Relaxed structures from a DFT study of these cases:
- bis(ethylcyclopentadienyl)ruthenium adsorbed on a full inhibitor layer of methanethiol (bound by MeSH → CH3S* + ½ H2; 6.1 per nm²) on bare Cu(111)
- the reaction [CH3S]* + Ru(EtCp)2 → EtCp* + [CH3S]Ru(EtCp)* (Ru(EtCp)2 = bis(ethylcyclopentadienyl)ruthenium) at a full inhibitor layer of methanethiol (bound by MeSH → CH3S* + ½ H2; 6.1 per nm²) on bare Cu(111)
- the reaction Ru(EtCp)2 → C14H17Ru* + H* (by C-H scission; Ru(EtCp)2 = bis(ethylcyclopentadienyl)ruthenium) at a full inhibitor layer of methanethiol (bound by MeSH → CH3S* + ½ H2; 6.1 per nm²) on bare Cu(111)
- bis(ethylcyclopentadienyl)ruthenium adsorbed on a full inhibitor layer of methanethiol (bound by MeSH → CH3S* + ½ H2; 6.1 per nm²), less one molecule per cell, on bare Cu(111)
- the reaction Ru(EtCp)2 → C14H17Ru* + H* (by C-H scission; Ru(EtCp)2 = bis(ethylcyclopentadienyl)ruthenium) at a full inhibitor layer of methanethiol (bound by MeSH → CH3S* + ½ H2; 6.1 per nm²), less one molecule per cell, on bare Cu(111)
- the reaction [CH3S]* + Ru(EtCp)2 → EtCp* + [CH3S]Ru(EtCp) (Ru(EtCp)2 = bis(ethylcyclopentadienyl)ruthenium) at a full inhibitor layer of methanethiol (bound by MeSH → CH3S* + ½ H2; 6.1 per nm²), less one molecule per cell, on bare Cu(111)

They can include metastable forms and reference structures, such as a clean host or a free molecule. Learned potentials proposed many of the starting structures, and made any amorphous part.

A slab (C23Cu108H45RuS9), relaxed in r2SCAN+rVV10 with the first 54 atoms held:
186
Lattice="13.0813 0 0 -6.5407 11.3288 0 0 0 30" pbc="T T F"
Cu 2.907 0 6
Cu 7.267 0 6
Cu 11.628 0 6
Cu 0.727 1.259 6
Cu 5.087 1.259 6
Cu 9.448 1.259 6
Cu -1.454 2.518 6
Cu 2.907 2.518 6
Cu 7.267 2.518 6
Cu 0.727 3.776 6
Cu 5.087 3.776 6
Cu 9.448 3.776 6
Cu -1.454 5.035 6
Cu 2.907 5.035 6
Cu 7.267 5.035 6
Cu -3.634 6.294 6
Cu 0.727 6.294 6
Cu 5.087 6.294 6
Cu -1.454 7.553 6
Cu 2.907 7.553 6
Cu 7.267 7.553 6
Cu -3.634 8.811 6
Cu 0.727 8.811 6
Cu 5.087 8.811 6
Cu -5.814 10.07 6
Cu -1.453 10.07 6
Cu 2.907 10.07 6
Cu 1.454 0 8.056
Cu 5.814 0 8.056
Cu 10.174 0 8.056
Cu -0.727 1.259 8.056
Cu 3.634 1.259 8.056
Cu 7.994 1.259 8.056
Cu 1.454 2.518 8.056
Cu 5.814 2.518 8.056
Cu 10.174 2.518 8.056
Cu -0.727 3.776 8.056
Cu 3.634 3.776 8.056
Cu 7.994 3.776 8.056
Cu -2.907 5.035 8.056
Cu 1.454 5.035 8.056
Cu 5.814 5.035 8.056
Cu -0.727 6.294 8.056
Cu 3.634 6.294 8.056
Cu 7.994 6.294 8.056
Cu -2.907 7.553 8.056
Cu 1.454 7.553 8.056
Cu 5.814 7.553 8.056
Cu -5.087 8.811 8.056
Cu -0.727 8.811 8.056
Cu 3.634 8.811 8.056
Cu -2.907 10.07 8.056
Cu 1.454 10.07 8.056
Cu 5.814 10.07 8.056
Cu 6.543 1.249 10.125
Cu 10.892 1.21 10.127
Cu 2.167 1.272 10.094
Cu 0.003 2.504 10.076
Cu 4.362 2.51 10.085
Cu 8.722 2.505 10.098
Cu 6.54 3.765 10.146
Cu 10.897 3.758 10.103
Cu -0.003 5.018 10.11
Cu 4.357 5.036 10.127
Cu 8.711 5.031 10.069
Cu -2.185 6.291 10.09
Cu 2.152 6.277 10.139
Cu 6.528 6.287 10.085
Cu 4.354 7.545 10.143
Cu -4.345 7.556 10.118
Cu -0.014 7.551 10.113
Cu -2.211 8.801 10.104
Cu 2.154 8.779 10.118
Cu 6.538 8.801 10.12
Cu -4.368 10.045 10.057
Cu 4.356 10.044 10.077
Cu -0.044 10.074 10.115
Cu -2.188 11.307 10.086
Cu 2.165 11.317 10.09
Cu 6.546 11.302 10.13
Cu 2.177 3.784 10.152
Cu 2.871 0.023 12.042
Cu 0.689 1.216 12.15
Cu 5.102 1.174 12.099
Cu 2.914 2.502 12.146
Cu 11.624 2.475 12.09
Cu 9.441 3.779 12.138
Cu -1.489 4.933 12.13
Cu -3.614 6.291 12.136
Cu 7.314 7.549 12.081
Cu -1.547 7.601 12.1
Cu 0.672 8.847 12.149
Cu 2.915 10.05 12.064
Cu 9.474 1.211 12.176
Cu 7.259 2.498 12.19
Cu 0.704 3.778 12.175
Cu 5.118 3.79 12.162
Cu 2.935 5.026 12.209
Cu 7.304 5.057 12.152
Cu 0.684 6.31 12.183
Cu 5.114 6.292 12.205
Cu 2.889 7.589 12.187
Cu 5.083 8.811 12.183
Cu -5.716 10.007 12.161
Cu -1.638 10.007 12.195
Cu 0.791 11.322 12.178
Cu 5.083 11.301 12.179
H 8.838 5.063 13.049
S -3.937 9.767 13.624
S -0.928 6.221 13.822
S 4.353 2.527 13.896
S -0.152 10.163 13.912
S 8.588 2.213 14.026
S 0.537 2.455 14.017
S 2.573 6.348 14.033
S 6.451 6.67 14.073
S 5.248 10.086 14.071
Cu 8.516 7.642 14.253
H 3.002 9.407 14.706
H -1.688 3.139 14.782
H 7.572 4.619 14.781
H 11.65 1.378 14.923
H 5.805 4.51 14.899
H 3.247 11.153 14.944
H 1.777 0.261 14.969
H 1.101 8.363 14.979
C -0.977 2.359 15.053
C 6.667 5.151 15.071
C 3.699 10.168 15.054
C -4.051 10.783 15.139
H 6.755 1.057 15.151
H 2.929 3.892 15.294
H 0.267 4.805 15.342
H 4.32 7.477 15.309
C 0.399 9.121 15.319
H -3.057 11.191 15.332
C 7.604 1.656 15.473
C 3.572 3.032 15.481
C -0.417 5.641 15.477
C 3.566 6.725 15.53
H -0.486 8.646 15.735
H 2.974 2.2 15.848
C -3.574 7.155 15.839
H 4.048 5.814 15.884
H 7.261 2.552 15.992
H -1.319 5.353 16.011
H 0.08 6.46 15.993
H -4.37 10.141 15.959
H 8.253 1.079 16.133
H -0.655 2.489 16.087
H 6.738 5.478 16.108
H 0.861 9.777 16.056
H 3.96 9.979 16.098
H 4.366 3.272 16.189
H 2.869 7.087 16.287
H -2.489 9.063 16.314
H 8.87 5.074 16.425
H 6.49 9.449 16.513
C -2.775 8.068 16.62
C 9.38 5.99 16.684
H 5.666 7.003 17.224
C 6.722 8.954 17.447
Ru 8.479 7.673 17.73
H -1.922 3.641 17.804
C 6.295 7.644 17.82
C -3.024 6.182 17.933
C -2.44 7.487 17.884
H 7.051 4.679 18.367
H 5.323 5.019 18.501
C 7.519 9.473 18.513
H -5.091 10.444 18.542
H -0.775 4.715 18.607
C -1.725 4.188 18.729
H -1.859 7.945 18.672
C -2.863 5.169 19.021
H 9.286 4.611 19.144
C 6.242 4.875 19.075
C 6.818 7.34 19.119
H -1.611 3.461 19.535
C 7.576 8.48 19.54
H 6.106 3.991 19.7
C 6.562 6.102 19.921
H -2.678 5.683 19.97
H 7.437 5.903 20.548
H 8.098 8.57 20.482
H 5.73 6.289 20.612

A slab (C23Cu108H45RuS9), relaxed in r2SCAN+rVV10 with the first 54 atoms held:
186
Lattice="13.0813 0 0 -6.5407 11.3288 0 0 0 30" pbc="T T F"
Cu 2.907 0 6
Cu 7.267 0 6
Cu 11.628 0 6
Cu 0.727 1.259 6
Cu 5.087 1.259 6
Cu 9.448 1.259 6
Cu -1.454 2.518 6
Cu 2.907 2.518 6
Cu 7.267 2.518 6
Cu 0.727 3.776 6
Cu 5.087 3.776 6
Cu 9.448 3.776 6
Cu -1.454 5.035 6
Cu 2.907 5.035 6
Cu 7.267 5.035 6
Cu -3.634 6.294 6
Cu 0.727 6.294 6
Cu 5.087 6.294 6
Cu -1.454 7.553 6
Cu 2.907 7.553 6
Cu 7.267 7.553 6
Cu -3.634 8.811 6
Cu 0.727 8.811 6
Cu 5.087 8.811 6
Cu -5.814 10.07 6
Cu -1.453 10.07 6
Cu 2.907 10.07 6
Cu 1.454 0 8.056
Cu 5.814 0 8.056
Cu 10.174 0 8.056
Cu -0.727 1.259 8.056
Cu 3.634 1.259 8.056
Cu 7.994 1.259 8.056
Cu 1.454 2.518 8.056
Cu 5.814 2.518 8.056
Cu 10.174 2.518 8.056
Cu -0.727 3.776 8.056
Cu 3.634 3.776 8.056
Cu 7.994 3.776 8.056
Cu -2.907 5.035 8.056
Cu 1.454 5.035 8.056
Cu 5.814 5.035 8.056
Cu -0.727 6.294 8.056
Cu 3.634 6.294 8.056
Cu 7.994 6.294 8.056
Cu -2.907 7.553 8.056
Cu 1.454 7.553 8.056
Cu 5.814 7.553 8.056
Cu -5.087 8.811 8.056
Cu -0.727 8.811 8.056
Cu 3.634 8.811 8.056
Cu -2.907 10.07 8.056
Cu 1.454 10.07 8.056
Cu 5.814 10.07 8.056
Cu 8.701 0.007 10.125
Cu 2.172 1.248 10.128
Cu 6.535 1.243 10.108
Cu 10.89 1.239 10.123
Cu 0.009 2.504 10.078
Cu 4.362 2.498 10.091
Cu 8.705 2.509 10.083
Cu 2.17 3.75 10.125
Cu 6.53 3.765 10.133
Cu 10.886 3.76 10.082
Cu 0.011 5.031 10.105
Cu 4.369 5.033 10.116
Cu 8.715 5.049 10.103
Cu -2.21 6.298 10.068
Cu 2.192 6.277 10.091
Cu 6.557 6.296 10.095
Cu -0.002 7.538 10.099
Cu 4.361 7.552 10.137
Cu -2.207 8.8 10.127
Cu 2.185 8.799 10.093
Cu 6.539 8.808 10.123
Cu -4.366 10.041 10.075
Cu -0.025 10.046 10.109
Cu 4.367 10.062 10.079
Cu -2.202 11.295 10.093
Cu 6.536 11.32 10.13
Cu -4.36 7.56 10.168
Cu 5.069 1.173 12.093
Cu -1.449 2.543 12.093
Cu 9.457 3.748 12.129
Cu -1.466 5.022 12.057
Cu 2.925 4.988 12.115
Cu -1.399 7.488 12.083
Cu 0.774 8.762 12.112
Cu -5.8 10.074 12.137
Cu 2.921 10.083 12.079
Cu -3.659 11.286 12.111
Cu 11.592 0.031 12.179
Cu 0.688 1.247 12.176
Cu 9.487 1.294 12.189
Cu 2.9 2.485 12.171
Cu 7.225 2.49 12.156
Cu 0.682 3.796 12.184
Cu 5.096 3.787 12.181
Cu 7.288 4.995 12.162
Cu 0.736 6.256 12.16
Cu 5.12 6.28 12.154
Cu 9.439 6.289 12.233
Cu 2.939 7.572 12.17
Cu 7.267 7.597 12.168
Cu 5.067 8.818 12.18
Cu -1.552 10.013 12.163
Cu 0.735 11.292 12.186
H 8.769 4.926 13.047
S -4.241 9.852 13.763
S 4.333 2.577 13.933
S 2.135 6.403 13.932
S -0.131 10.054 13.884
S 8.261 1.843 14.036
S 0.511 2.504 14.045
S 6.524 6.416 14.036
S -2.419 7.064 14.013
S 5.013 10.118 14.054
H 11.171 2.534 14.508
Cu 8.461 7.557 14.467
H 2.763 9.389 14.684
H -2.612 4.804 14.845
H -0.914 5.336 14.77
H 8.208 4.119 14.956
C -1.931 5.631 15.029
H 4.658 7.644 14.972
H 1.212 0.204 15.125
C -1.002 2.309 15.071
C 3.482 10.11 15.074
H 3.036 11.105 15.069
H 3.086 4.224 15.202
H 0.515 7.71 15.196
H 5.687 0.572 15.259
C 5.326 6.871 15.342
C -4.479 10.866 15.258
H 2.967 0.128 15.408
H 12.037 1.272 15.406
C 8.378 3.119 15.352
C 3.629 3.315 15.461
C 1.317 7.021 15.46
C -0.42 10.923 15.468
H 4.761 5.974 15.595
H 9.353 3.058 15.835
H 2.948 2.591 15.905
H -0.914 2.983 15.924
H 0.925 6.159 15.999
H 0.538 11.036 15.975
H 7.601 2.877 16.079
H 4.457 3.532 16.135
H -1.995 5.945 16.073
H 2.07 7.525 16.067
H 3.776 9.832 16.088
H -4.643 10.185 16.092
H -1.1 10.31 16.059
H 5.914 7.229 16.187
C 8.674 7.375 16.391
H 6.056 10.121 16.696
H 7.392 5.615 16.949
H -2.837 8.898 16.89
C 8.149 6.334 17.238
C -3.435 8.055 17.209
C 6.242 9.786 17.708
H 4.794 8.096 17.956
Ru 7.717 8.245 18.182
C 5.586 8.701 18.369
H -5.203 11.148 18.411
H 9.318 3.668 18.516
C 8.77 6.368 18.531
C -3.372 7.447 18.504
C -5.866 10.319 18.61
H -2.741 7.749 19.329
H 5.434 5.922 19.365
C 9.519 4.173 19.463
H -2.517 4.488 19.456
C 8.59 5.378 19.635
H 7.551 5.039 19.66
C 6.144 8.554 19.68
H 3.936 6.75 19.794
C 7.154 9.56 19.82
C 4.899 6.412 20.182
H 9.386 3.449 20.269
H 8.786 5.862 20.598
C 5.712 7.579 20.731
H -5.315 9.715 20.697
H 4.702 5.672 20.958
H 6.599 7.204 21.251
H 5.118 8.108 21.487

A slab (C9Cu108H27S9), relaxed in r2SCAN+rVV10 with the first 54 atoms held:
153
Lattice="13.0813 0 0 -6.5407 11.3288 0 0 0 25" pbc="T T F"
Cu 2.907 0 6
Cu 7.267 0 6
Cu 11.628 0 6
Cu 0.727 1.259 6
Cu 5.087 1.259 6
Cu 9.448 1.259 6
Cu -1.454 2.518 6
Cu 2.907 2.518 6
Cu 7.267 2.518 6
Cu 0.727 3.776 6
Cu 5.087 3.776 6
Cu 9.448 3.776 6
Cu -1.454 5.035 6
Cu 2.907 5.035 6
Cu 7.267 5.035 6
Cu -3.634 6.294 6
Cu 0.727 6.294 6
Cu 5.087 6.294 6
Cu -1.454 7.553 6
Cu 2.907 7.553 6
Cu 7.267 7.553 6
Cu -3.634 8.811 6
Cu 0.727 8.811 6
Cu 5.087 8.811 6
Cu -5.814 10.07 6
Cu -1.453 10.07 6
Cu 2.907 10.07 6
Cu 1.454 0 8.056
Cu 5.814 0 8.056
Cu 10.174 0 8.056
Cu -0.727 1.259 8.056
Cu 3.634 1.259 8.056
Cu 7.994 1.259 8.056
Cu 1.454 2.518 8.056
Cu 5.814 2.518 8.056
Cu 10.174 2.518 8.056
Cu -0.727 3.776 8.056
Cu 3.634 3.776 8.056
Cu 7.994 3.776 8.056
Cu -2.907 5.035 8.056
Cu 1.454 5.035 8.056
Cu 5.814 5.035 8.056
Cu -0.727 6.294 8.056
Cu 3.634 6.294 8.056
Cu 7.994 6.294 8.056
Cu -2.907 7.553 8.056
Cu 1.454 7.553 8.056
Cu 5.814 7.553 8.056
Cu -5.087 8.811 8.056
Cu -0.727 8.811 8.056
Cu 3.634 8.811 8.056
Cu -2.907 10.07 8.056
Cu 1.454 10.07 8.056
Cu 5.814 10.07 8.056
Cu 8.709 0.017 10.123
Cu 2.171 1.245 10.126
Cu 10.888 1.232 10.137
Cu 6.542 1.26 10.103
Cu 0.004 2.491 10.083
Cu 4.358 2.494 10.09
Cu 8.705 2.511 10.089
Cu 2.159 3.745 10.122
Cu 10.889 3.756 10.072
Cu 0.01 5.023 10.105
Cu 4.352 5.005 10.094
Cu 8.707 5.059 10.147
Cu -2.198 6.301 10.063
Cu 2.188 6.277 10.087
Cu 6.537 6.286 10.069
Cu -0.013 7.529 10.098
Cu 4.349 7.564 10.114
Cu -2.208 8.798 10.133
Cu 2.179 8.802 10.092
Cu 6.54 8.804 10.135
Cu -4.359 10.041 10.087
Cu -0.008 10.052 10.086
Cu 4.367 10.066 10.073
Cu -2.194 11.295 10.094
Cu 6.543 11.303 10.149
Cu 6.534 3.775 10.159
Cu -4.368 7.564 10.15
Cu -1.475 5.007 12.047
Cu 5.097 1.199 12.086
Cu -1.46 2.536 12.097
Cu 9.454 3.787 12.103
Cu 2.909 4.982 12.112
Cu 5.051 6.273 12.059
Cu -1.39 7.492 12.113
Cu 7.19 7.505 12.128
Cu 0.764 8.75 12.095
Cu -1.481 10.02 12.132
Cu 2.914 10.086 12.07
Cu -3.622 11.305 12.107
Cu 7.282 0.005 12.151
Cu 11.595 0.013 12.188
Cu 0.688 1.223 12.184
Cu 9.484 1.308 12.228
Cu 2.897 2.49 12.17
Cu 7.256 2.543 12.185
Cu 0.674 3.782 12.185
Cu 5.084 3.796 12.191
Cu 7.258 5.038 12.209
Cu 0.737 6.238 12.156
Cu -3.588 6.313 12.177
Cu 2.921 7.578 12.169
Cu 5.064 8.797 12.172
Cu -5.747 10.003 12.178
S 4.317 2.585 13.944
S 2.127 6.417 13.948
S -4.199 10.072 13.889
S -0.054 10.074 13.859
S 0.559 2.499 14.048
S 8.231 1.788 14.077
S -2.367 7.117 14.095
Cu -4.473 7.889 14.084
S 5.032 10.062 14.053
S 7.126 6.256 14.184
H 11.226 2.627 14.494
H -0.99 5.22 14.667
H 2.854 9.204 14.727
H 4.834 5.82 14.802
H 8.503 4.08 14.897
H -2.712 4.863 14.929
C -0.97 2.303 15.046
C -1.937 5.614 15.039
H 5.225 7.552 14.952
H 2.986 10.954 15.029
C 5.583 6.539 15.128
H 0.38 7.635 15.135
C 3.509 9.999 15.08
H 5.188 0.287 15.184
H 3.064 4.233 15.216
H 2.045 0.665 15.288
H 12 1.247 15.295
C 8.514 3.086 15.338
C 1.207 6.992 15.434
C -0.851 10.672 15.394
C -4.725 10.937 15.403
C 3.672 3.367 15.478
H -5.797 10.801 15.537
H -1.567 9.912 15.709
H 9.453 2.893 15.856
H 3.065 2.634 16.005
H -0.857 2.903 15.95
H 7.688 3.011 16.046
H 0.843 6.108 15.956
H 4.527 3.66 16.086
H -1.838 5.898 16.088
H 1.9 7.538 16.074
H 3.825 9.794 16.105
H -0.072 10.81 16.144
H 5.817 6.391 16.182
H -4.174 10.507 16.239

A slab (C9Cu108H27S9), relaxed in r2SCAN+rVV10 with the first 54 atoms held:
153
Lattice="13.0813 0 0 -6.5407 11.3288 0 0 0 25" pbc="T T F"
Cu 2.907 0 6
Cu 7.267 0 6
Cu 11.628 0 6
Cu 0.727 1.259 6
Cu 5.087 1.259 6
Cu 9.448 1.259 6
Cu -1.454 2.518 6
Cu 2.907 2.518 6
Cu 7.267 2.518 6
Cu 0.727 3.776 6
Cu 5.087 3.776 6
Cu 9.448 3.776 6
Cu -1.454 5.035 6
Cu 2.907 5.035 6
Cu 7.267 5.035 6
Cu -3.634 6.294 6
Cu 0.727 6.294 6
Cu 5.087 6.294 6
Cu -1.454 7.553 6
Cu 2.907 7.553 6
Cu 7.267 7.553 6
Cu -3.634 8.811 6
Cu 0.727 8.811 6
Cu 5.087 8.811 6
Cu -5.814 10.07 6
Cu -1.453 10.07 6
Cu 2.907 10.07 6
Cu 1.454 0 8.056
Cu 5.814 0 8.056
Cu 10.174 0 8.056
Cu -0.727 1.259 8.056
Cu 3.634 1.259 8.056
Cu 7.994 1.259 8.056
Cu 1.454 2.518 8.056
Cu 5.814 2.518 8.056
Cu 10.174 2.518 8.056
Cu -0.727 3.776 8.056
Cu 3.634 3.776 8.056
Cu 7.994 3.776 8.056
Cu -2.907 5.035 8.056
Cu 1.454 5.035 8.056
Cu 5.814 5.035 8.056
Cu -0.727 6.294 8.056
Cu 3.634 6.294 8.056
Cu 7.994 6.294 8.056
Cu -2.907 7.553 8.056
Cu 1.454 7.553 8.056
Cu 5.814 7.553 8.056
Cu -5.087 8.811 8.056
Cu -0.727 8.811 8.056
Cu 3.634 8.811 8.056
Cu -2.907 10.07 8.056
Cu 1.454 10.07 8.056
Cu 5.814 10.07 8.056
Cu 8.711 0.014 10.128
Cu 6.542 1.245 10.097
Cu 2.19 1.253 10.107
Cu 10.892 1.252 10.134
Cu -0.007 2.486 10.077
Cu 4.351 2.498 10.094
Cu 8.726 2.519 10.079
Cu 2.17 3.778 10.124
Cu 6.523 3.784 10.116
Cu 10.889 3.779 10.111
Cu -0.005 5.012 10.094
Cu 4.342 5.025 10.145
Cu 8.719 5.028 10.13
Cu -2.2 6.282 10.09
Cu 2.185 6.28 10.081
Cu 6.518 6.28 10.077
Cu -0.025 7.539 10.099
Cu 8.694 7.536 10.103
Cu 4.347 7.555 10.121
Cu -2.175 8.806 10.121
Cu 2.174 8.796 10.105
Cu 6.528 8.807 10.135
Cu -4.365 10.059 10.082
Cu 0.001 10.065 10.086
Cu 4.36 10.066 10.081
Cu -2.177 11.317 10.129
Cu 6.534 11.317 10.129
Cu 2.958 0.002 12.145
Cu 0.773 1.215 12.133
Cu 5.152 1.238 12.146
Cu 2.866 2.543 12.147
Cu 7.282 2.52 12.074
Cu 11.599 2.549 12.119
Cu 0.69 3.755 12.149
Cu -1.417 5.034 12.136
Cu 7.293 4.998 12.146
Cu 0.728 6.27 12.08
Cu 5.042 6.308 12.136
Cu 7.224 7.513 12.149
Cu -3.628 8.757 12.089
Cu 0.713 8.757 12.104
Cu 2.892 10.064 12.088
Cu 7.277 0.007 12.187
Cu 11.589 0.02 12.17
Cu 9.408 1.24 12.194
Cu 5.083 3.759 12.18
Cu 9.435 3.788 12.187
Cu 2.846 5.028 12.222
Cu 9.41 6.308 12.172
Cu -1.451 7.501 12.19
Cu 2.856 7.579 12.172
Cu 5.035 8.799 12.177
Cu -1.448 10.018 12.182
Cu 7.274 10.038 12.168
S -0.038 2.386 13.894
S 4.245 2.474 13.928
S 6.446 6.099 13.932
S -4.36 10.199 13.925
S -2.335 6.235 13.997
S 5 10.071 14.035
S -0.045 10.18 13.983
S 9.435 2.508 14.064
S 2.798 6.391 14.079
H 7.068 2.111 14.584
H 0.409 6.178 14.626
H 2.886 9.209 14.867
H 2.92 10.999 14.889
C 7.889 2.667 15.039
H 1.541 3.843 15.044
H 7.628 3.724 15.1
C 1.276 6.671 15.068
H 1.094 7.744 15.123
H 6.679 8.194 15.128
H -2.751 8.386 15.055
C 3.49 10.09 15.077
H -1.978 11.155 15.1
C 7.111 7.2 15.245
H 8.195 7.237 15.158
H 0.632 0.065 15.348
C 0.591 3.379 15.303
H 4.066 4.473 15.289
C -2.147 7.514 15.306
H 2.288 0.753 15.432
H -1.101 7.801 15.379
C -0.971 10.886 15.411
C -4.845 11.166 15.412
C 4.427 3.459 15.468
H -0.159 4.134 15.531
H 5.48 3.483 15.742
H 6.101 0.435 15.773
H 8.096 2.271 16.034
H 0.708 2.702 16.149
H 1.456 6.268 16.065
H 3.828 10.069 16.114
H 3.843 2.967 16.245
H 6.815 6.763 16.199
H -2.485 7.066 16.241
H -1 10.121 16.186
H -4.632 10.548 16.285

A slab (C23Cu108H45RuS9), relaxed in r2SCAN+rVV10 with the first 54 atoms held:
186
Lattice="13.0813 0 0 -6.5407 11.3288 0 0 0 30" pbc="T T F"
Cu 2.907 0 6
Cu 7.267 0 6
Cu 11.628 0 6
Cu 0.727 1.259 6
Cu 5.087 1.259 6
Cu 9.448 1.259 6
Cu -1.454 2.518 6
Cu 2.907 2.518 6
Cu 7.267 2.518 6
Cu 0.727 3.776 6
Cu 5.087 3.776 6
Cu 9.448 3.776 6
Cu -1.454 5.035 6
Cu 2.907 5.035 6
Cu 7.267 5.035 6
Cu -3.634 6.294 6
Cu 0.727 6.294 6
Cu 5.087 6.294 6
Cu -1.454 7.553 6
Cu 2.907 7.553 6
Cu 7.267 7.553 6
Cu -3.634 8.811 6
Cu 0.727 8.811 6
Cu 5.087 8.811 6
Cu -5.814 10.07 6
Cu -1.453 10.07 6
Cu 2.907 10.07 6
Cu 1.454 0 8.056
Cu 5.814 0 8.056
Cu 10.174 0 8.056
Cu -0.727 1.259 8.056
Cu 3.634 1.259 8.056
Cu 7.994 1.259 8.056
Cu 1.454 2.518 8.056
Cu 5.814 2.518 8.056
Cu 10.174 2.518 8.056
Cu -0.727 3.776 8.056
Cu 3.634 3.776 8.056
Cu 7.994 3.776 8.056
Cu -2.907 5.035 8.056
Cu 1.454 5.035 8.056
Cu 5.814 5.035 8.056
Cu -0.727 6.294 8.056
Cu 3.634 6.294 8.056
Cu 7.994 6.294 8.056
Cu -2.907 7.553 8.056
Cu 1.454 7.553 8.056
Cu 5.814 7.553 8.056
Cu -5.087 8.811 8.056
Cu -0.727 8.811 8.056
Cu 3.634 8.811 8.056
Cu -2.907 10.07 8.056
Cu 1.454 10.07 8.056
Cu 5.814 10.07 8.056
Cu 8.708 0.015 10.106
Cu 6.526 1.241 10.094
Cu 2.159 1.252 10.128
Cu -0.002 2.485 10.071
Cu 4.355 2.487 10.077
Cu 8.733 2.514 10.084
Cu 2.176 3.757 10.082
Cu 6.533 3.791 10.097
Cu 10.886 3.752 10.118
Cu -0.008 5.045 10.089
Cu 4.352 5.023 10.093
Cu -2.196 6.281 10.094
Cu 2.17 6.291 10.087
Cu 6.55 6.29 10.083
Cu -0.019 7.537 10.12
Cu 4.343 7.545 10.094
Cu 8.718 7.523 10.128
Cu -2.179 8.804 10.116
Cu 2.172 8.801 10.094
Cu 6.558 8.798 10.124
Cu -4.368 10.05 10.095
Cu -0.003 10.056 10.092
Cu 4.363 10.071 10.078
Cu -2.192 11.325 10.123
Cu 10.906 1.238 10.15
Cu 8.717 5.017 10.19
Cu 6.521 11.314 10.165
Cu 7.258 2.542 12.039
Cu 0.729 3.773 12.047
Cu 2.907 0.028 12.127
Cu -1.401 2.528 12.14
Cu 2.881 2.551 12.143
Cu 5.061 3.763 12.112
Cu -1.425 4.981 12.097
Cu 2.917 5.009 12.094
Cu 5.073 6.278 12.082
Cu -3.614 8.749 12.121
Cu 0.747 8.775 12.115
Cu 5.071 8.787 12.078
Cu 2.892 10.066 12.069
Cu 7.286 0.044 12.153
Cu 0.714 1.242 12.221
Cu 9.427 1.246 12.17
Cu 5.13 1.287 12.182
Cu 9.444 3.747 12.25
Cu 7.203 4.99 12.229
Cu 0.735 6.259 12.18
Cu 9.465 6.254 12.225
Cu -1.426 7.537 12.179
Cu 7.242 7.537 12.184
Cu 2.934 7.596 12.176
Cu 7.207 10.046 12.194
Cu -1.485 10.065 12.153
Cu 5.012 11.247 12.259
S -4.342 10.127 13.84
S -0.061 10.172 13.878
S 4.066 2.158 14.016
S -2.118 6.339 13.971
S 2.154 6.454 13.961
S -0.216 2.218 14.125
S 7.243 6.314 14.087
S 9.5 2.363 14.156
H 7.099 2.068 14.308
H 1.669 3.708 14.352
S 4.838 10.868 14.535
H 4.841 6.49 14.63
H 3.411 8.918 14.631
H 5.505 4.04 14.672
H 2.479 10.415 14.888
C 7.877 2.417 14.993
C 0.805 3.465 14.967
C 4.635 3.536 15.092
H 0.2 4.353 15.14
C 5.778 6.813 15.083
H 0.847 8.124 15.145
H -2.724 8.395 15.107
C 3.413 9.898 15.112
H 3.82 4.251 15.204
H 5.791 7.9 15.169
H 7.67 3.443 15.291
H 5.377 0.408 15.355
C 1.264 7.152 15.408
C -2.624 7.358 15.417
C -4.564 10.845 15.512
C -0.703 10.759 15.494
H 2.617 0.394 15.59
H -5.615 11.114 15.611
Ru 11.184 1.617 15.678
H 0.461 6.468 15.679
H -3.584 6.989 15.775
H 7.911 1.755 15.856
H 1.146 3.028 15.906
H -1.444 10.052 15.864
H 4.888 3.101 16.061
H 5.884 6.363 16.071
H 1.979 7.244 16.225
H -1.859 7.258 16.186
H 3.516 9.771 16.191
H -4.275 10.095 16.248
H 0.134 10.812 16.19
H 9.647 4.558 16.547
H 6.529 9.348 17.043
H -0.686 3.776 17.263
C 10.422 2.771 17.416
C -1.242 2.857 17.362
H 8.46 3.58 17.393
C 9.489 3.941 17.437
H 0.361 1.268 17.517
C -0.685 1.538 17.488
C 11.301 0.635 17.613
C 10.085 1.379 17.568
H 9.089 0.977 17.683
H 4.848 10.893 17.715
H 7.132 7.866 17.771
C 6.579 8.784 17.978
H -1.208 9.202 18.107
H 5.561 8.503 18.266
C -2.177 9.645 18.301
H -3.513 7.891 18.396
H 4.851 0.502 18.47
C -3.374 8.961 18.455
C -2.431 11.043 18.505
C 9.672 4.787 18.699
H -2.413 5.231 18.737
H 8.943 5.599 18.725
C -4.389 9.915 18.773
C -3.785 11.197 18.793
H 2.251 0.793 19.037
C 7.27 9.596 19.079
H 6.718 10.522 19.268
H 9.54 4.184 19.598
H 7.217 9.018 20.012
